Relaxed surfaces of Cs2GaAlSe4 (C2)

Miller indices refer to the conventional cell with roughly a = 7.8 Å, b = 12.7 Å, c = 6.2 Å, beta = 113.3°. A slab's termination, or an adsorbate's site, needn't be the most stable one. Unless it was free, the lattice is the bulk crystal's, which may come from another functional.

A (010) slab (3 Al, 6 Cs, 3 Ga and 12 Se atoms), relaxed in r2SCAN with the first 8 atoms held:
24
Lattice="6.1152 0 0 -3.0712 7.1691 0 0 0 32.732" pbc="T T F"
Cs -1.536 3.585 14.56
Se 1.513 1.311 15.047
Se 1.531 5.858 15.047
Al 3.058 0 16.331
Ga 0 0 16.4
Se 4.544 1.319 17.676
Se -1.5 5.851 17.676
Cs 1.522 3.585 18.172
Cs 3.058 0 8.309
Se -0.008 2.261 8.671
Se 3.052 4.908 8.671
Al -1.536 3.585 9.956
Ga 1.522 3.585 9.988
Se 3.08 2.273 11.297
Se -0.036 4.896 11.297
Cs 0 0 11.814
Cs 3.058 0 20.919
Se -0.003 2.278 21.423
Se 3.047 4.891 21.423
Al -1.536 3.585 22.734
Ga 1.522 3.585 22.772
Se 3.078 2.26 24.052
Se -0.034 4.909 24.052
Cs 0 0 24.412

A (100) slab (3 Al, 6 Cs, 3 Ga and 12 Se atoms), relaxed in r2SCAN:
24
Lattice="6.1152 0 0 0 12.7401 0 0 0 26.1862" pbc="T T F"
Se 4.609 1.344 8.319
Se 1.585 11.359 8.351
Ga 0.051 0.019 9.548
Al 3.109 12.715 9.568
Cs 2.994 4.218 9.7
Cs 5.996 8.537 9.708
Se 1.603 1.276 10.944
Se 4.637 11.478 10.964
Se 6.096 5.084 11.749
Se 3.01 7.645 11.743
Cs 4.593 1.734 13.093
Al 1.536 6.325 13.093
Ga 4.593 6.413 13.093
Cs 1.536 11.022 13.093
Se 3.09 5.084 14.437
Se 0.062 7.645 14.443
Se 1.468 1.276 15.242
Se 4.549 11.478 15.222
Cs 0.077 4.218 16.486
Cs 3.19 8.537 16.478
Ga 3.02 0.019 16.638
Al 6.077 12.715 16.619
Se 1.486 11.359 17.836
Se 4.578 1.344 17.867

A (110) slab (3 Al, 6 Cs, 3 Ga and 12 Se atoms), relaxed in r2SCAN with the first 10 atoms held:
24
Lattice="6.1152 0 0 1.522 7.3094 0 0 0 33.3522" pbc="T T F"
Cs 3.058 3.98 12.667
Cs 6.115 7.127 14.438
Se 6.107 3.289 14.887
Se 3.022 5.584 16.17
Al 1.536 3.765 16.659
Ga 4.593 3.825 16.693
Se 3.08 2.003 17.172
Se 6.164 4.291 18.468
Cs 6.129 0.464 18.914
Cs 3.071 3.612 20.686
Cs 1.404 3.22 8.503
Se 3 6.686 8.608
Se 4.502 1.728 9.87
Al 4.543 7.216 10.354
Ga 7.595 7.267 10.383
Se 6.081 5.483 10.988
Se 1.53 0.51 12.14
Se 4.627 7.075 21.213
Se 6.141 2.108 22.364
Al 4.658 0.319 22.96
Ga 1.595 0.379 23.007
Se 1.606 5.857 23.465
Se 3.169 0.891 24.748
Cs 4.686 4.376 24.855

A (130) slab (3 Al, 6 Cs, 3 Ga and 12 Se atoms), relaxed in r2SCAN with the first 10 atoms held:
24
Lattice="6.1152 0 0 -1.5492 12.4988 0 0 0 27.2895" pbc="T T F"
Se 3.035 6.787 11.844
Se 0.022 12.033 11.792
Se 0.009 4.532 13.18
Cs 3.044 10.336 13.373
Al 4.58 6.314 13.617
Ga 1.522 6.349 13.676
Cs 3.058 2.327 13.92
Se -0.049 8.134 14.102
Se 3.093 5.865 15.446
Se -0.009 0.619 15.498
Se 1.541 0.344 8.185
Se 3.042 10.604 9.611
Cs 1.493 3.583 9.882
Al 1.524 12.429 9.947
Ga -1.539 12.44 9.962
Cs -0.031 8.726 10.316
Se 4.567 1.735 10.488
Se 1.513 10.926 16.794
Cs -0.005 3.928 16.971
Al 1.537 0.218 17.311
Ga 4.59 0.227 17.363
Cs 4.564 9.075 17.411
Se 3.037 2.054 17.678
Se -1.511 12.31 19.106
